Relaxed surfaces of Nb7O8Se2Ba2 (I4/mmm)

Miller indices refer to the conventional cell with roughly a = 4.3 Å, c = 32.3 Å. A slab's termination, or an adsorbate's site, needn't be the most stable one. Unless it was free, the lattice is the bulk crystal's, which may come from another functional.

A (001) slab (2 Ba, 7 Nb, 8 O and 2 Se atoms), relaxed in r2SCAN:
19
Lattice="4.2624 0 0 0 4.2624 0 0 0 29.5148" pbc="T T F"
Se 0 0 7.881
Ba 2.131 2.131 8.572
O 2.131 0 10.575
O 0 2.131 10.575
Nb 0 0 10.652
Nb 2.131 0 12.631
Nb 0 2.131 12.631
O 2.131 2.131 12.702
Nb 0 0 14.757
O 2.131 0 14.757
O 0 2.131 14.757
O 2.131 2.131 16.813
Nb 2.131 0 16.883
Nb 0 2.131 16.883
Nb 0 0 18.863
O 2.131 0 18.94
O 0 2.131 18.94
Ba 2.131 2.131 20.943
Se 0 0 21.634

A (100) slab (10 Ba, 35 Nb, 40 O and 10 Se atoms), relaxed in r2SCAN:
95
Lattice="4.2624 0 0 0 32.9786 0 0 0 24.3248" pbc="T T F"
Se 2.131 9.999 7.309
Se 2.131 22.98 7.309
O 0 16.489 7.558
Ba 2.131 5.704 7.729
Ba 2.131 27.274 7.729
O 0 12.457 7.861
O 0 20.522 7.861
O 0 0 7.984
O 2.131 2.101 7.969
O 0 4.109 7.952
Nb 2.131 12.437 8.011
Nb 2.131 16.489 7.986
Nb 2.131 20.541 8.011
O 0 28.87 7.952
O 2.131 30.877 7.969
Nb 0 2.072 8.091
Nb 0 14.448 8.081
Nb 0 18.53 8.081
Nb 0 30.907 8.091
Se 0 6.828 9.758
Ba 0 10.106 9.768
Ba 0 22.873 9.768
Se 0 26.151 9.758
Nb 0 0 10.033
Nb 2.131 2.114 10.014
Nb 0 4.068 10.04
O 2.131 4.201 10.048
O 2.131 12.276 9.998
Nb 2.131 14.378 10.044
O 2.131 16.489 10.047
Nb 2.131 18.601 10.044
O 2.131 20.703 9.998
O 2.131 28.778 10.048
Nb 0 28.91 10.04
Nb 2.131 30.864 10.014
O 2.131 0 10.133
O 0 14.461 10.079
O 0 18.517 10.079
O 0 0 12.162
Nb 0 2.14 12.162
O 2.131 2.075 12.162
O 0 4.232 12.162
Ba 2.131 6.287 12.162
Se 2.131 9.625 12.162
O 0 12.291 12.162
Nb 2.131 12.357 12.162
Nb 0 14.337 12.162
O 0 16.489 12.162
Nb 2.131 16.489 12.162
Nb 0 18.642 12.162
Nb 2.131 20.622 12.162
O 0 20.688 12.162
Se 2.131 23.354 12.162
Ba 2.131 26.692 12.162
O 0 28.746 12.162
Nb 0 30.839 12.162
O 2.131 30.904 12.162
O 2.131 0 14.192
O 0 14.461 14.246
O 0 18.517 14.246
Nb 0 0 14.292
Nb 2.131 2.114 14.311
Nb 0 4.068 14.285
O 2.131 4.201 14.277
O 2.131 12.276 14.326
Nb 2.131 14.378 14.281
O 2.131 16.489 14.278
Nb 2.131 18.601 14.281
O 2.131 20.703 14.326
O 2.131 28.778 14.277
Nb 0 28.91 14.285
Nb 2.131 30.864 14.311
Se 0 6.828 14.567
Ba 0 10.106 14.557
Ba 0 22.873 14.557
Se 0 26.151 14.567
Nb 0 2.072 16.234
Nb 0 14.448 16.243
Nb 0 18.53 16.243
Nb 0 30.907 16.234
O 0 0 16.341
Nb 2.131 12.437 16.314
Nb 2.131 16.489 16.339
Nb 2.131 20.541 16.314
O 2.131 2.101 16.356
O 0 4.109 16.373
O 0 28.87 16.373
O 2.131 30.877 16.356
O 0 12.457 16.464
O 0 20.522 16.464
Ba 2.131 5.704 16.596
Ba 2.131 27.274 16.596
O 0 16.489 16.766
Se 2.131 9.999 17.016
Se 2.131 22.98 17.016

A (101) slab (6 Ba, 21 Nb, 24 O and 6 Se atoms), relaxed in r2SCAN with the first 19 atoms held:
57
Lattice="4.2624 0 0 -2.1312 16.6264 0 0 0 28.0453" pbc="T T F"
Ba 0 9.63 12.127
O 2.131 11.661 12.39
Nb 2.131 13.698 12.653
O 0 13.772 12.662
O 2.131 15.807 12.926
O 2.131 1.216 13.189
Nb 0 1.29 13.198
O 0 3.326 13.461
Ba 2.131 5.357 13.724
Se 2.131 8.733 14.16
O 0 11.388 14.503
Nb 2.131 11.468 14.514
Nb 0 13.425 14.767
O 0 15.534 15.039
Nb 2.131 15.534 15.039
Nb 2.131 1.016 15.312
Nb 0 2.973 15.565
O 2.131 3.053 15.575
Se 0 5.708 15.918
Ba 0 10.963 7.773
O 2.131 12.344 8.221
O 0 14.286 8.489
Nb 2.131 14.338 8.631
O 2.131 16.391 8.774
O 2.131 1.841 9.031
Nb 0 1.821 9.154
O 0 3.854 9.293
Ba 2.131 5.577 9.339
Se 2.131 9.291 9.447
O 0 11.94 10.277
Nb 2.131 12.071 10.29
Nb 0 14.016 10.519
Nb 2.131 16.113 10.796
O 0 16.093 10.9
Nb 2.131 1.581 11.053
Nb 0 3.514 11.335
O 2.131 3.632 11.383
Se 0 6.288 11.476
Ba 0 8.956 16.558
O 2.131 11.081 16.653
Nb 2.131 13.157 16.905
O 0 13.253 16.856
O 2.131 15.239 17.144
O 2.131 0.614 17.365
Nb 0 0.696 17.425
O 0 2.774 17.727
Ba 2.131 5.238 18.437
Nb 2.131 11 18.653
O 0 10.97 18.836
Nb 0 12.973 18.837
Se 2.131 8.453 18.925
Nb 2.131 14.978 19.204
Nb 2.131 0.358 19.345
Nb 0 2.369 19.657
O 0 14.903 19.652
O 2.131 2.277 19.863
Se 0 4.581 20.752

A (114) slab (8 Ba, 28 Nb, 32 O and 8 Se atoms), relaxed in r2SCAN with the first 26 atoms held:
76
Lattice="6.0279 0 0 3.014 17.5565 0 0 0 27.1384" pbc="T T F"
Se 3.014 5.406 11.678
O 4.521 11.043 12.134
O 7.535 11.043 12.134
O 1.507 2.374 12.174
O 4.521 2.374 12.174
Nb 3.014 15.487 12.154
Se 6.028 8.012 12.63
Ba 3.014 8.603 12.846
Nb 4.521 12.972 12.839
Nb 7.535 12.972 12.839
O 6.028 17.414 12.858
Nb 6.028 1.781 13.561
Nb 6.028 10.601 13.577
O 4.521 14.969 13.569
O 7.535 14.969 13.569
Ba 3.014 3.78 14.292
O 3.014 12.525 14.28
Nb 4.521 16.967 14.299
Nb 7.535 16.967 14.299
Se 6.028 4.371 14.508
O 1.507 1.339 15.004
O 4.521 1.339 15.004
O 4.521 10.009 14.965
O 7.535 10.009 14.965
Nb 6.028 14.452 14.985
Se 3.014 6.977 15.461
Se 6.028 5.991 7.171
O 3.014 0.232 7.985
Nb 6.028 3.702 8.173
Ba 3.014 6.149 8.519
Nb 1.523 1.472 8.781
Nb 4.506 1.472 8.782
O 3.014 14.533 8.828
O 1.479 3.501 9.424
O 4.55 3.501 9.424
O 4.492 12.105 9.482
O 7.564 12.104 9.482
Nb 6.028 16.488 9.541
Se 3.013 9.067 9.591
Ba 6.028 10.02 9.74
O 6.028 0.86 10.035
Nb 4.43 13.958 10.026
Nb 7.625 13.957 10.026
Nb 3.014 2.798 10.734
Nb 3.014 11.636 10.753
O 4.523 15.992 10.814
O 7.533 15.992 10.813
Nb 1.572 0.449 11.445
Nb 4.456 0.449 11.445
Ba 6.028 4.904 11.492
O 6.028 13.54 11.503
Ba 6.028 7.479 15.646
O 3.014 16.399 15.636
Nb 4.456 11.934 15.693
Nb 7.6 11.934 15.693
O 4.519 13.947 16.325
O 7.537 13.947 16.325
Nb 3.014 0.746 16.385
Nb 3.014 9.584 16.404
O 6.028 11.523 17.104
Nb 4.611 15.982 17.112
Nb 7.444 15.981 17.113
Ba 6.028 2.363 17.399
Se 3.013 3.315 17.547
Nb 3.014 13.451 17.597
O 1.536 0.278 17.657
O 4.492 0.278 17.657
O 4.55 8.881 17.714
O 7.507 8.882 17.715
O 6.028 15.406 18.31
Nb 4.506 10.911 18.357
Nb 7.551 10.911 18.357
Ba 3.014 6.234 18.619
Nb 6.028 8.68 18.966
O 3.014 12.15 19.153
Se 6.028 6.391 19.968

A (112) slab (8 Ba, 28 Nb, 32 O and 8 Se atoms), relaxed in r2SCAN with the first 35 atoms held:
76
Lattice="6.0279 0 0 0 16.7625 0 0 0 28.3974" pbc="T T F"
Nb 0 2.949 11.971
O 1.507 11.296 11.965
O 4.521 11.296 11.965
Nb 1.507 13.316 12.334
Nb 4.521 13.316 12.334
Ba 3.014 5.042 12.354
Se 0 5.662 12.467
O 1.507 15.408 12.716
O 4.521 15.408 12.716
Se 3.014 8.391 12.966
Nb 1.507 0.737 13.099
Nb 4.521 0.737 13.099
Ba 0 9.01 13.079
O 1.507 2.757 13.468
O 4.521 2.757 13.468
Nb 3.014 11.104 13.462
O 0 13.118 13.83
Nb 3.014 15.137 14.199
O 0 0.393 14.568
Nb 3.014 2.407 14.936
O 1.507 10.754 14.929
O 4.521 10.754 14.929
Ba 0 4.501 15.318
Nb 1.507 12.774 15.299
Nb 4.521 12.774 15.299
Se 3.014 5.12 15.432
O 1.507 14.866 15.681
O 4.521 14.866 15.681
Se 0 7.849 15.931
Ba 3.014 8.468 16.044
Nb 1.507 0.195 16.063
Nb 4.521 0.195 16.063
O 1.507 2.215 16.433
O 4.521 2.215 16.433
Nb 0 10.562 16.426
Se 3.014 5.491 8.057
O 0 14.167 8.096
Nb 3.014 16.457 8.545
Nb 3.014 3.22 9.137
O 1.486 11.899 9.174
O 4.542 11.899 9.174
Ba 0 5.81 9.256
Nb 1.417 13.825 9.374
Nb 4.611 13.825 9.374
Se 0 8.915 9.789
Ba 3.014 9.866 9.789
O 1.495 15.98 9.762
O 4.533 15.98 9.762
Nb 1.561 1.23 10.24
Nb 4.467 1.23 10.24
O 1.511 3.315 10.461
O 4.517 3.315 10.461
Nb 0 11.653 10.48
O 3.014 13.671 10.907
Nb 0 15.648 11.239
O 3.014 0.929 11.671
O 3.014 12.562 16.736
Nb 0 14.623 17.13
O 3.014 16.59 17.481
Nb 0 1.833 17.94
O 1.498 10.176 17.852
O 4.53 10.176 17.852
Nb 1.563 12.369 18.186
Nb 4.465 12.369 18.186
Ba 3.014 3.577 18.619
Se 0 4.589 18.634
O 1.459 14.27 18.591
O 4.569 14.27 18.591
Nb 1.377 16.386 18.962
Nb 4.651 16.386 18.962
Nb 3.014 10.166 19.069
O 1.489 1.561 19.22
O 4.539 1.561 19.22
Ba 0 7.655 19.184
O 0 16.072 20.266
Se 3.014 8.143 20.497

A (103) slab (6 Ba, 21 Nb, 24 O and 6 Se atoms), relaxed in r2SCAN with the first 30 atoms held:
57
Lattice="4.2624 0 0 -2.1312 17.6854 0 0 0 30.4658" pbc="T T F"
O 2.131 12.292 12.366
O 0 7.624 12.842
Se 0 1.771 12.858
Nb 2.131 7.699 12.871
O 0 14.206 13.108
Nb 2.131 14.275 13.135
Nb 0 9.539 13.584
O 2.131 16.19 13.877
Ba 0 4.945 14.089
O 0 11.522 14.353
Nb 2.131 11.522 14.353
Ba 2.131 0.413 14.618
O 2.131 6.854 14.829
Nb 0 13.505 15.122
O 0 8.838 15.598
Nb 2.131 8.768 15.571
Se 2.131 3.587 15.848
Nb 2.131 15.344 15.835
O 0 15.419 15.864
O 2.131 10.751 16.34
Se 0 0.23 16.832
O 0 6.083 16.816
Nb 2.131 6.158 16.845
O 0 12.665 17.082
Nb 2.131 12.734 17.109
Nb 0 7.998 17.558
O 2.131 14.649 17.851
Ba 0 3.404 18.063
O 0 9.981 18.327
Nb 2.131 9.981 18.327
Se 2.131 7.389 7.491
O 0 9.458 8.853
Nb 2.131 9.359 8.995
Ba 0 6.576 9.8
Nb 0 11.199 9.833
O 0 13.294 10.07
Nb 2.131 13.093 10.463
O 2.131 8.448 10.778
Nb 0 15.016 11.292
Nb 2.131 10.358 11.596
Se 2.131 5.255 11.745
O 0 10.423 11.677
O 0 16.964 11.862
Nb 2.131 16.922 12.034
O 2.131 5.317 18.715
Ba 0 16.345 18.665
Nb 0 11.897 19.123
Nb 2.131 7.253 19.344
O 0 7.254 19.462
Nb 2.131 13.705 19.809
O 0 13.851 19.85
O 2.131 9.181 20.213
Nb 2.131 11.114 20.881
O 0 11.151 21.033
Se 2.131 16.2 21.16
O 2.131 12.97 21.764
Ba 0 14.228 22.48
